Relaxed point defects in Ca2Ir2Sn (C2/c)

Each is one defect in a periodic cell, named by the atoms that it adds and removes. Nearby atoms may have rearranged, and its site needn't be the most stable one. Unless it was free, the lattice is the bulk crystal's, which may come from another functional.

One Ca vacancy (Ca23Ir24Sn12), relaxed in r2SCAN:
59
Lattice="-10.092 0 0.0287 6.893 8.6425 -7.7284 6.893 -8.6425 -7.7284" pbc="T T T"
Sn 8.249 0.586 -13.518
Ca 1.661 0.785 -12.76
Ca 6.557 -2.013 -12.719
Ir 1.371 -1.975 -11.673
Ir 1.372 3.756 -11.667
Ir 6.404 0.891 -11.639
Ir 4.188 -3.758 -11.512
Ir 9.253 -0.909 -11.515
Ir 4.218 1.992 -11.467
Ca 9.006 -3.687 -10.495
Ca 3.98 -0.812 -10.461
Ca 9.043 2.036 -10.513
Ca 4.005 4.931 -10.47
Sn 2.298 -3.494 -9.657
Sn 7.357 -0.597 -9.655
Sn 7.372 5.119 -9.675
Sn 7.326 -6.358 -9.639
Sn 2.324 2.253 -9.648
Ca 5.701 2.072 -8.857
Ca 5.673 -3.675 -8.844
Ca 0.638 -0.818 -8.834
Ca 0.638 4.921 -8.836
Ca 0.462 -6.664 -8.693
Ir 5.398 -6.589 -7.838
Ir 0.419 -3.758 -7.81
Ir 5.467 -0.879 -7.794
Ir 0.435 1.977 -7.791
Ir 5.469 4.86 -7.817
Ir 0.46 7.678 -7.799
Ir -1.816 -4.769 -7.671
Ir -1.742 6.593 -7.663
Ir 3.233 -7.74 -7.641
Ir 3.265 -1.973 -7.647
Ir -1.769 0.899 -7.612
Ir 3.268 3.771 -7.636
Ca 3.057 -4.942 -6.628
Ca -1.996 -2.043 -6.588
Ca 3.06 0.819 -6.591
Ca -1.971 3.717 -6.609
Ca 3.051 6.576 -6.623
Sn -3.6 -5.235 -5.793
Sn 1.377 -2.272 -5.792
Sn -3.662 0.628 -5.756
Sn 1.386 3.496 -5.78
Sn -3.637 6.387 -5.806
Ca -0.297 -5 -5.03
Ca -5.317 -2.073 -4.956
Ca -5.331 3.707 -4.964
Ca -0.293 0.83 -4.949
Ir -0.49 -1.982 -3.923
Ir -5.558 0.905 -3.906
Ir -0.506 3.793 -3.946
Ir 2.361 -3.802 -3.815
Ir -2.686 -0.884 -3.757
Ir 2.33 1.984 -3.758
Ca 2.145 -0.843 -2.759
Ca -2.962 2.097 -2.711
Sn -4.578 -0.615 -1.917
Ca -1.114 -0.749 -1.061
